Relaxed structures from a DFT study of these cases:
- MoF6 adsorbed on a full inhibitor layer of ethanol (bound by EtOH → C2H5O* + ½ H2; 6.7 per nm²) on bare TiN(100)
- the reaction MoF6 → MoF6* (between the inhibitors) at a full inhibitor layer of ethanol (bound by EtOH → C2H5O* + ½ H2; 6.7 per nm²) on bare TiN(100)
- the reaction [C2H5O]* + MoF6 → F* + [C2H5O]MoF5 at a full inhibitor layer of ethanol (bound by EtOH → C2H5O* + ½ H2; 6.7 per nm²) on bare TiN(100)
- MoF6 adsorbed on a full inhibitor layer of ethanol (bound by EtOH → C2H5O* + ½ H2; 6.7 per nm²), less one molecule per cell, on bare TiN(100)

They can include metastable forms and reference structures, such as a clean host or a free molecule. Learned potentials proposed many of the starting structures, and made any amorphous part.

A slab (C22FH55N80O11Ti80), relaxed in r2SCAN+rVV10 with the first 80 atoms held:
249
Lattice="13.3585 0 0 0 13.3585 0 0 0 27.5" pbc="T T F"
N 0 0 6
N 6.679 0 6
Ti 4.676 0.668 6
Ti 11.355 0.668 6
N 2.672 1.336 6
N 9.351 1.336 6
Ti 0.668 2.004 6
Ti 7.347 2.004 6
N 5.343 2.672 6
N 12.023 2.672 6
Ti 3.34 3.34 6
Ti 10.019 3.34 6
N 1.336 4.008 6
N 8.015 4.008 6
Ti 6.011 4.676 6
Ti 12.691 4.676 6
N 4.008 5.343 6
N 10.687 5.343 6
Ti 2.004 6.011 6
Ti 8.683 6.011 6
N 0 6.679 6
N 6.679 6.679 6
Ti 4.676 7.347 6
Ti 11.355 7.347 6
N 2.672 8.015 6
N 9.351 8.015 6
Ti 0.668 8.683 6
Ti 7.347 8.683 6
N 5.343 9.351 6
N 12.023 9.351 6
Ti 3.34 10.019 6
Ti 10.019 10.019 6
N 1.336 10.687 6
N 8.015 10.687 6
Ti 6.011 11.355 6
Ti 12.691 11.355 6
N 4.008 12.023 6
N 10.687 12.023 6
Ti 2.004 12.691 6
Ti 8.683 12.691 6
Ti 0 0 8.112
Ti 6.679 0 8.112
N 4.676 0.668 8.112
N 11.355 0.668 8.112
Ti 2.672 1.336 8.112
Ti 9.351 1.336 8.112
N 0.668 2.004 8.112
N 7.347 2.004 8.112
Ti 5.343 2.672 8.112
Ti 12.023 2.672 8.112
N 3.34 3.34 8.112
N 10.019 3.34 8.112
Ti 1.336 4.008 8.112
Ti 8.015 4.008 8.112
N 6.011 4.676 8.112
N 12.691 4.676 8.112
Ti 4.008 5.343 8.112
Ti 10.687 5.343 8.112
N 2.004 6.011 8.112
N 8.683 6.011 8.112
Ti 0 6.679 8.112
Ti 6.679 6.679 8.112
N 4.676 7.347 8.112
N 11.355 7.347 8.112
Ti 2.672 8.015 8.112
Ti 9.351 8.015 8.112
N 0.668 8.683 8.112
N 7.347 8.683 8.112
Ti 5.343 9.351 8.112
Ti 12.023 9.351 8.112
N 3.34 10.019 8.112
N 10.019 10.019 8.112
Ti 1.336 10.687 8.112
Ti 8.015 10.687 8.112
N 6.011 11.355 8.112
N 12.691 11.355 8.112
Ti 4.008 12.023 8.112
Ti 10.687 12.023 8.112
N 2.004 12.691 8.112
N 8.683 12.691 8.112
Ti 4.656 0.637 10.225
Ti 11.362 0.633 10.21
N 9.354 1.334 10.242
Ti 0.697 1.969 10.204
Ti 7.341 1.997 10.223
N 5.343 2.672 10.244
N 12.019 2.666 10.239
Ti 3.341 3.333 10.225
Ti 9.992 3.386 10.207
N 1.33 4.014 10.24
Ti 6.025 4.712 10.221
Ti 12.662 4.69 10.22
Ti 2.046 6.041 10.208
Ti 8.677 5.984 10.224
N 0.005 6.677 10.23
Ti 4.666 7.319 10.219
Ti 11.342 7.348 10.229
N 9.349 8.016 10.248
Ti 0.665 8.676 10.217
Ti 7.352 8.678 10.231
N 5.347 9.352 10.242
Ti 3.345 10.017 10.22
Ti 10.029 10.045 10.22
N 1.335 10.697 10.24
Ti 6.025 11.389 10.221
Ti 12.672 11.354 10.217
Ti 2.017 12.727 10.224
Ti 8.666 12.655 10.218
N 6.677 0.006 10.262
N 2.679 1.342 10.26
N 8.005 4.003 10.262
N 4.012 5.335 10.265
N 10.682 5.351 10.265
N 6.681 6.685 10.264
N 2.676 8.024 10.254
N 12.023 9.349 10.254
N 8.013 10.677 10.264
N 4.007 12.017 10.267
N 10.682 12.022 10.261
N 0.003 13.353 10.263
Ti 9.348 1.341 12.204
Ti 5.339 2.667 12.211
Ti 12.025 2.685 12.204
Ti 1.342 3.999 12.206
Ti 13.355 6.679 12.208
Ti 9.359 8.022 12.238
Ti 5.342 9.348 12.208
Ti 1.343 10.678 12.208
N 4.672 0.682 12.317
N 11.343 0.69 12.282
N 0.656 2.024 12.313
N 7.346 2 12.297
N 3.334 3.332 12.308
N 10.029 3.324 12.324
N 6.011 4.662 12.308
N 12.704 4.672 12.34
N 1.987 6.011 12.319
N 8.682 6.016 12.314
N 4.67 7.363 12.306
N 11.362 7.354 12.325
N 0.677 8.684 12.29
N 7.34 8.678 12.298
N 3.338 10.012 12.304
N 10.03 10.005 12.296
N 6.016 11.341 12.302
N 12.705 11.347 12.287
N 1.999 12.694 12.316
N 8.675 12.699 12.292
Ti 13.351 0.013 12.464
Ti 3.991 5.349 12.549
Ti 12.045 9.35 12.548
Ti 3.996 12.032 12.545
Ti 10.689 12.008 12.518
Ti 6.698 0 12.572
Ti 8.003 3.996 12.575
Ti 10.684 5.337 12.565
Ti 6.687 6.673 12.567
Ti 2.67 8.031 12.569
Ti 8.006 10.672 12.59
Ti 2.665 1.355 12.65
F 13.227 0.025 14.28
O 10.629 12.17 14.33
O 6.702 0.095 14.371
O 2.628 1.376 14.442
O 8.047 3.872 14.373
O 3.992 5.214 14.355
O 10.819 5.401 14.386
O 6.635 6.775 14.371
O 2.565 8.029 14.385
O 12.216 9.436 14.352
O 8.057 10.538 14.376
O 4.023 11.849 14.355
H 10.136 8.774 14.622
H 10.403 0.819 14.655
H 8.548 7.911 14.818
H 4.305 9.887 14.858
H 12.781 5.473 14.966
H 4.278 3.316 15.059
H 11.875 6.997 15.109
H 6.203 8.614 15.147
H 0.695 9.948 15.102
H 12.84 11.253 15.055
C 10.152 13.21 15.133
C 11.804 5.907 15.244
H 1.933 6.291 15.242
H 0.72 7.594 15.152
C 4.576 10.893 15.22
H 5.672 10.989 15.195
H 9.057 13.136 15.187
H 6.127 1.802 15.341
H 8.472 2.087 15.264
H 9.786 3.288 15.26
C 4.548 4.354 15.314
H 5.643 4.447 15.276
C 1.782 7.374 15.347
H 4.915 7.4 15.266
C 9.258 8.623 15.252
C 12.986 10.187 15.261
H 4.992 0.44 15.402
C 6.053 0.707 15.449
C 8.701 3.157 15.382
C 5.999 7.551 15.351
C 8.6 9.965 15.531
H 2.472 13.104 15.64
C 2.2 0.804 15.661
H 1.112 0.865 15.702
H 9.342 10.66 15.941
H 9.633 8.177 16.178
H 7.796 9.854 16.273
H 11.863 13.243 16.432
C 10.776 13.196 16.515
H 2.964 10.951 16.648
C 4.05 11.06 16.632
H 2.934 4.601 16.723
C 4.021 4.692 16.695
C 11.5 5.578 16.692
C 6.491 7.196 16.743
C 2.151 7.827 16.745
C 12.583 9.862 16.685
C 6.666 0.272 16.768
H 3.882 1.515 16.846
C 8.268 3.639 16.752
H 11.439 4.498 16.84
H 8.462 4.708 16.845
H 11.53 10.107 16.834
H 6.663 12.542 16.845
H 7.698 0.617 16.858
C 2.792 1.499 16.868
H 2.436 2.525 16.939
H 7.2 3.466 16.905
H 6.377 6.128 16.925
H 7.545 7.446 16.867
H 3.215 7.667 16.927
H 12.725 8.801 16.903
H 1.937 8.887 16.88
H 4.279 5.715 16.964
H 10.548 6.02 16.991
H 4.303 12.044 17.031
H 10.429 0.701 17.091
H 10.502 12.292 17.061
H 12.286 5.973 17.341
H 4.481 10.298 17.288
H 4.442 4.019 17.445
H 13.176 10.446 17.393
H 8.817 3.112 17.535
H 1.586 7.262 17.491
H 5.916 7.741 17.496
H 6.097 0.682 17.607
H 2.477 0.968 17.771

A molecule (C2F5H5MoO), relaxed in r2SCAN+rVV10:
14
C2F5H5MoO
C 1.431 1.354 0.736
C 0.901 0.867 -0.594
O 0.349 -0.431 -0.455
H 2.221 0.7 1.102
H 0.633 1.397 1.476
H 1.841 2.357 0.607
H 0.094 1.504 -0.971
H 1.686 0.796 -1.351
Mo -1.212 -1.305 -0.151
F -2 0.331 -0.574
F -1.377 -1.898 -1.889
F -1.153 -0.881 1.651
F -2.946 -1.855 0.15
F -0.468 -2.937 0.263

A slab (C22F6H55MoN80O11Ti80), relaxed in r2SCAN+rVV10 with the first 80 atoms held:
255
Lattice="13.3585 0 0 0 13.3585 0 0 0 25" pbc="T T F"
N 0 0 6
N 6.679 0 6
Ti 4.676 0.668 6
Ti 11.355 0.668 6
N 2.672 1.336 6
N 9.351 1.336 6
Ti 0.668 2.004 6
Ti 7.347 2.004 6
N 5.343 2.672 6
N 12.023 2.672 6
Ti 3.34 3.34 6
Ti 10.019 3.34 6
N 1.336 4.008 6
N 8.015 4.008 6
Ti 6.011 4.676 6
Ti 12.691 4.676 6
N 4.008 5.343 6
N 10.687 5.343 6
Ti 2.004 6.011 6
Ti 8.683 6.011 6
N 0 6.679 6
N 6.679 6.679 6
Ti 4.676 7.347 6
Ti 11.355 7.347 6
N 2.672 8.015 6
N 9.351 8.015 6
Ti 0.668 8.683 6
Ti 7.347 8.683 6
N 5.343 9.351 6
N 12.023 9.351 6
Ti 3.34 10.019 6
Ti 10.019 10.019 6
N 1.336 10.687 6
N 8.015 10.687 6
Ti 6.011 11.355 6
Ti 12.691 11.355 6
N 4.008 12.023 6
N 10.687 12.023 6
Ti 2.004 12.691 6
Ti 8.683 12.691 6
Ti 0 0 8.112
Ti 6.679 0 8.112
N 4.676 0.668 8.112
N 11.355 0.668 8.112
Ti 2.672 1.336 8.112
Ti 9.351 1.336 8.112
N 0.668 2.004 8.112
N 7.347 2.004 8.112
Ti 5.343 2.672 8.112
Ti 12.023 2.672 8.112
N 3.34 3.34 8.112
N 10.019 3.34 8.112
Ti 1.336 4.008 8.112
Ti 8.015 4.008 8.112
N 6.011 4.676 8.112
N 12.691 4.676 8.112
Ti 4.008 5.343 8.112
Ti 10.687 5.343 8.112
N 2.004 6.011 8.112
N 8.683 6.011 8.112
Ti 0 6.679 8.112
Ti 6.679 6.679 8.112
N 4.676 7.347 8.112
N 11.355 7.347 8.112
Ti 2.672 8.015 8.112
Ti 9.351 8.015 8.112
N 0.668 8.683 8.112
N 7.347 8.683 8.112
Ti 5.343 9.351 8.112
Ti 12.023 9.351 8.112
N 3.34 10.019 8.112
N 10.019 10.019 8.112
Ti 1.336 10.687 8.112
Ti 8.015 10.687 8.112
N 6.011 11.355 8.112
N 12.691 11.355 8.112
Ti 4.008 12.023 8.112
Ti 10.687 12.023 8.112
N 2.004 12.691 8.112
N 8.683 12.691 8.112
Ti 4.663 0.639 10.225
Ti 11.352 0.689 10.219
Ti 0.683 1.984 10.217
Ti 7.363 2.002 10.23
N 5.348 2.671 10.248
Ti 3.337 3.331 10.227
Ti 10.006 3.364 10.227
N 1.329 4.016 10.239
Ti 6.021 4.71 10.226
Ti 12.656 4.655 10.224
Ti 2.046 6.039 10.211
Ti 8.674 5.974 10.23
N 0.003 6.67 10.233
Ti 4.667 7.318 10.222
Ti 11.35 7.362 10.218
N 9.346 8.01 10.238
Ti 0.664 8.681 10.216
Ti 7.348 8.681 10.23
N 5.346 9.351 10.244
N 12.02 9.35 10.245
Ti 3.343 10.012 10.221
Ti 10.019 10.035 10.224
N 1.338 10.697 10.235
Ti 12.674 11.336 10.219
Ti 6.025 11.386 10.22
Ti 2.028 12.725 10.217
Ti 8.662 12.669 10.223
N 6.678 0.008 10.259
N 2.678 1.341 10.253
N 9.351 1.335 10.26
N 12.022 2.672 10.266
N 8.008 4.002 10.26
N 4.012 5.335 10.265
N 10.683 5.349 10.266
N 6.68 6.684 10.262
N 2.674 8.022 10.254
N 8.014 10.681 10.254
N 4.009 12.016 10.265
N 10.683 12.03 10.253
N 0 13.35 10.252
N 11.36 0.671 12.235
Ti 5.337 2.67 12.213
Ti 1.338 3.992 12.211
Ti 13.356 6.688 12.206
Ti 9.356 8.031 12.217
Ti 5.346 9.347 12.213
Ti 1.329 10.675 12.209
Ti 0.005 0.016 12.337
N 4.668 0.682 12.304
Ti 9.346 1.336 12.337
N 0.678 2.01 12.286
N 7.343 2.006 12.306
N 3.335 3.33 12.314
N 10.026 3.349 12.303
N 6.014 4.662 12.314
N 1.987 6.011 12.312
N 8.67 6.023 12.295
N 4.669 7.364 12.309
N 11.367 7.367 12.29
N 0.665 8.684 12.293
N 7.348 8.684 12.306
N 3.335 10.007 12.304
N 10.027 10.009 12.32
N 6.018 11.337 12.3
N 12.705 11.338 12.287
Ti 10.699 12.007 12.338
N 1.995 12.689 12.319
N 8.676 12.683 12.284
Ti 12.014 2.67 12.421
N 12.701 4.676 12.357
Ti 10.697 5.342 12.539
Ti 3.992 12.027 12.542
Ti 2.67 1.34 12.648
Ti 8.007 3.997 12.644
Ti 3.988 5.353 12.556
Ti 6.692 6.675 12.576
Ti 2.667 8.029 12.573
Ti 12.03 9.351 12.6
Ti 8.011 10.687 12.606
Ti 6.694 13.351 12.575
F 13.047 0.084 14.282
F 9.692 1.265 14.275
O 10.62 5.633 14.33
O 4.038 11.835 14.342
F 10.853 12.282 14.3
O 6.646 0.12 14.354
O 2.625 1.309 14.43
O 12.081 2.38 14.44
O 8.052 3.934 14.416
O 3.986 5.225 14.356
O 6.642 6.814 14.381
O 2.51 7.987 14.382
O 12.191 9.446 14.394
O 8.087 10.6 14.381
H 10.201 7.628 14.544
H 0.717 2.892 14.572
H 4.349 9.866 14.774
H 0.631 7.468 15.03
H 6.287 8.737 14.969
H 13.04 11.226 14.957
H 6.411 2.014 15.076
H 4.267 3.324 15.052
H 12.747 4.993 15.089
H 1.88 6.2 15.135
H 8.933 6.493 15.092
C 10.017 6.663 15.063
H 0.715 9.787 15.125
C 13.185 2.882 15.218
H 4.929 7.599 15.167
C 4.588 10.859 15.189
H 5.678 10.986 15.201
H 5.014 0.926 15.252
C 6.107 0.983 15.322
C 4.547 4.358 15.31
H 5.639 4.448 15.255
C 1.692 7.271 15.275
C 6.017 7.711 15.267
C 13.049 10.174 15.256
Mo 11.308 0.637 15.402
H 8.617 8.93 15.412
H 9.834 10.22 15.36
C 8.763 10.018 15.471
C 8.656 3.533 15.633
H 9.721 3.766 15.567
H 1.301 0.378 15.678
C 2.352 0.668 15.664
H 8.564 2.45 15.716
H 2.947 13.114 15.686
C 12.934 4.231 15.843
H 0.051 2.152 16.001
H 0.457 4.515 16.428
H 11.678 6.944 16.403
F 9.899 13.227 16.372
H 12.075 4.187 16.509
C 10.601 6.78 16.456
H 2.926 10.837 16.565
C 4.013 10.937 16.59
F 12.49 13.144 16.598
C 6.587 0.619 16.711
F 11.079 2.01 16.677
C 4.042 4.694 16.698
C 6.445 7.481 16.703
C 1.971 7.674 16.708
C 12.614 10.049 16.699
H 7.676 0.65 16.765
C 2.678 1.548 16.849
H 2.125 2.487 16.816
C 8.025 4.193 16.837
H 2.957 4.593 16.75
H 8.085 5.278 16.777
H 7.514 7.654 16.833
C 8.245 10.549 16.789
H 11.616 10.471 16.83
H 8.403 11.623 16.846
H 3.743 1.78 16.898
H 6.976 3.909 16.944
H 3.025 7.516 16.943
H 1.737 8.725 16.876
H 7.181 10.332 16.906
H 4.3 5.719 16.96
H 10.413 5.872 17.032
H 6.225 6.461 17.013
H 10.152 7.626 16.982
H 12.609 9.007 17.022
H 6.264 12.969 16.973
H 4.264 11.885 17.07
H 4.416 10.127 17.203
H 13.293 10.617 17.338
H 6.176 1.316 17.446
H 4.483 4.026 17.441
H 1.37 7.073 17.396
H 5.91 8.166 17.365
H 8.782 10.075 17.614
H 8.557 3.861 17.731
H 2.398 1.025 17.767

A slab (C22F6H55MoN80O11Ti80, net moment 2 μB), relaxed in r2SCAN+rVV10 with the first 80 atoms held:
255
Lattice="13.3585 0 0 0 13.3585 0 0 0 25" pbc="T T F"
N 0 0 6
N 6.679 0 6
Ti 4.676 0.668 6
Ti 11.355 0.668 6
N 2.672 1.336 6
N 9.351 1.336 6
Ti 0.668 2.004 6
Ti 7.347 2.004 6
N 5.343 2.672 6
N 12.023 2.672 6
Ti 3.34 3.34 6
Ti 10.019 3.34 6
N 1.336 4.008 6
N 8.015 4.008 6
Ti 6.011 4.676 6
Ti 12.691 4.676 6
N 4.008 5.343 6
N 10.687 5.343 6
Ti 2.004 6.011 6
Ti 8.683 6.011 6
N 0 6.679 6
N 6.679 6.679 6
Ti 4.676 7.347 6
Ti 11.355 7.347 6
N 2.672 8.015 6
N 9.351 8.015 6
Ti 0.668 8.683 6
Ti 7.347 8.683 6
N 5.343 9.351 6
N 12.023 9.351 6
Ti 3.34 10.019 6
Ti 10.019 10.019 6
N 1.336 10.687 6
N 8.015 10.687 6
Ti 6.011 11.355 6
Ti 12.691 11.355 6
N 4.008 12.023 6
N 10.687 12.023 6
Ti 2.004 12.691 6
Ti 8.683 12.691 6
Ti 0 0 8.112
Ti 6.679 0 8.112
N 4.676 0.668 8.112
N 11.355 0.668 8.112
Ti 2.672 1.336 8.112
Ti 9.351 1.336 8.112
N 0.668 2.004 8.112
N 7.347 2.004 8.112
Ti 5.343 2.672 8.112
Ti 12.023 2.672 8.112
N 3.34 3.34 8.112
N 10.019 3.34 8.112
Ti 1.336 4.008 8.112
Ti 8.015 4.008 8.112
N 6.011 4.676 8.112
N 12.691 4.676 8.112
Ti 4.008 5.343 8.112
Ti 10.687 5.343 8.112
N 2.004 6.011 8.112
N 8.683 6.011 8.112
Ti 0 6.679 8.112
Ti 6.679 6.679 8.112
N 4.676 7.347 8.112
N 11.355 7.347 8.112
Ti 2.672 8.015 8.112
Ti 9.351 8.015 8.112
N 0.668 8.683 8.112
N 7.347 8.683 8.112
Ti 5.343 9.351 8.112
Ti 12.023 9.351 8.112
N 3.34 10.019 8.112
N 10.019 10.019 8.112
Ti 1.336 10.687 8.112
Ti 8.015 10.687 8.112
N 6.011 11.355 8.112
N 12.691 11.355 8.112
Ti 4.008 12.023 8.112
Ti 10.687 12.023 8.112
N 2.004 12.691 8.112
N 8.683 12.691 8.112
Ti 4.663 0.639 10.225
Ti 11.35 0.693 10.221
Ti 0.681 1.984 10.217
Ti 7.365 2.002 10.229
N 5.348 2.671 10.249
Ti 3.337 3.33 10.227
Ti 10.009 3.362 10.229
N 1.33 4.016 10.24
Ti 6.021 4.711 10.226
Ti 12.655 4.652 10.221
Ti 2.046 6.039 10.211
Ti 8.674 5.973 10.23
N 0.003 6.668 10.234
Ti 4.667 7.318 10.222
Ti 11.351 7.362 10.218
N 9.346 8.01 10.239
Ti 0.664 8.68 10.216
Ti 7.348 8.681 10.229
N 5.346 9.351 10.244
N 12.02 9.35 10.243
Ti 3.343 10.012 10.221
Ti 10.019 10.035 10.22
N 1.337 10.698 10.235
Ti 12.672 11.336 10.216
Ti 6.025 11.386 10.22
Ti 2.029 12.726 10.214
Ti 8.664 12.669 10.222
N 6.678 0.007 10.258
N 2.677 1.341 10.251
N 9.351 1.335 10.266
N 12.022 2.672 10.267
N 8.01 4.002 10.26
N 4.012 5.335 10.265
N 10.683 5.348 10.267
N 6.68 6.684 10.261
N 2.674 8.021 10.254
N 8.013 10.681 10.253
N 4.009 12.016 10.264
N 10.683 12.03 10.257
N -0.001 13.351 10.254
N 11.357 0.677 12.234
Ti 5.336 2.67 12.213
Ti 1.34 3.992 12.212
Ti -0.001 6.691 12.205
Ti 9.356 8.03 12.216
Ti 5.345 9.348 12.214
Ti 1.331 10.673 12.207
Ti 0.005 0.014 12.348
N 4.668 0.682 12.301
N 0.681 2.01 12.28
N 7.344 2.006 12.303
N 3.336 3.33 12.314
N 10.028 3.348 12.306
N 6.013 4.663 12.313
N 1.987 6.011 12.312
N 8.67 6.024 12.293
N 4.669 7.364 12.309
N 11.368 7.368 12.289
N 0.666 8.683 12.293
N 7.347 8.684 12.304
N 3.335 10.008 12.304
N 10.026 10.008 12.316
N 6.017 11.337 12.298
N 12.705 11.338 12.277
N 1.992 12.688 12.316
N 8.678 12.681 12.279
Ti 9.35 1.336 12.363
N 12.701 4.676 12.35
Ti 10.695 12.004 12.361
Ti 12.021 2.672 12.473
Ti 10.698 5.344 12.54
Ti 3.992 12.027 12.544
Ti 8.006 3.999 12.646
Ti 3.988 5.352 12.56
Ti 6.691 6.677 12.578
Ti 2.668 8.03 12.577
Ti 12.031 9.351 12.605
Ti 8.011 10.685 12.609
Ti 6.693 13.35 12.574
Ti 2.67 1.341 12.654
O 6.643 0.118 14.349
F 13.044 0.066 14.265
F 9.637 1.239 14.278
O 10.617 5.645 14.326
O 4.04 11.834 14.34
F 10.846 12.218 14.282
O 2.628 1.299 14.427
O 12.137 2.428 14.418
O 8.051 3.943 14.414
O 3.987 5.222 14.356
O 6.638 6.816 14.381
O 2.506 7.986 14.383
O 12.197 9.462 14.392
O 8.086 10.595 14.38
H 10.188 7.638 14.533
H 0.764 2.991 14.579
H 4.351 9.867 14.778
H 13.047 11.252 14.928
H 0.62 7.476 15.015
H 6.281 8.734 14.983
H 6.436 2.011 15.08
H 4.265 3.326 15.067
H 12.748 5.047 15.121
H 1.865 6.205 15.139
H 8.932 6.497 15.096
C 10.014 6.674 15.06
C 13.221 2.938 15.213
H 4.925 7.593 15.174
H 0.706 9.809 15.154
C 4.591 10.862 15.19
H 5.681 10.99 15.199
H 5.039 0.928 15.289
C 6.133 0.982 15.333
C 4.541 4.362 15.321
H 5.633 4.454 15.273
C 1.677 7.277 15.273
C 6.013 7.706 15.275
C 13.042 10.209 15.256
Mo 11.303 0.624 15.437
H 8.612 8.926 15.413
H 9.823 10.224 15.378
C 8.754 10.013 15.479
C 8.663 3.544 15.631
H 9.728 3.773 15.557
H 1.283 0.403 15.684
C 2.341 0.667 15.667
H 8.572 2.462 15.713
H 2.918 13.103 15.689
C 12.93 4.268 15.861
H 0.087 2.196 15.982
C 10.608 6.805 16.447
H 11.682 6.987 16.384
H 12.056 4.187 16.502
H 0.431 4.555 16.475
F 10.003 13.091 16.47
H 2.933 10.845 16.571
C 4.02 10.945 16.592
C 6.647 0.611 16.708
H 7.738 0.621 16.73
F 11.012 2.034 16.671
H 2.94 4.602 16.747
C 4.025 4.706 16.702
C 6.442 7.466 16.708
C 1.94 7.687 16.707
C 12.577 10.133 16.692
F 12.629 13.319 16.663
C 2.685 1.544 16.85
H 2.149 2.493 16.813
C 8.042 4.204 16.839
H 8.111 5.289 16.786
H 7.511 7.644 16.841
C 8.22 10.539 16.792
H 11.584 10.576 16.792
H 3.754 1.754 16.905
H 6.991 3.929 16.95
H 1.7 8.737 16.869
H 7.156 10.319 16.899
H 8.381 11.612 16.854
H 4.278 5.733 16.96
H 10.439 5.897 17.027
H 6.227 6.443 17.011
H 2.991 7.532 16.954
H 10.151 7.647 16.972
H 12.553 9.102 17.049
H 6.311 12.97 16.984
H 4.273 11.895 17.067
H 4.425 10.138 17.207
H 13.25 10.716 17.323
H 1.333 7.086 17.388
H 5.904 8.144 17.375
H 6.273 1.319 17.451
H 4.461 4.044 17.453
H 8.752 10.063 17.62
H 8.576 3.861 17.727
H 2.386 1.028 17.765
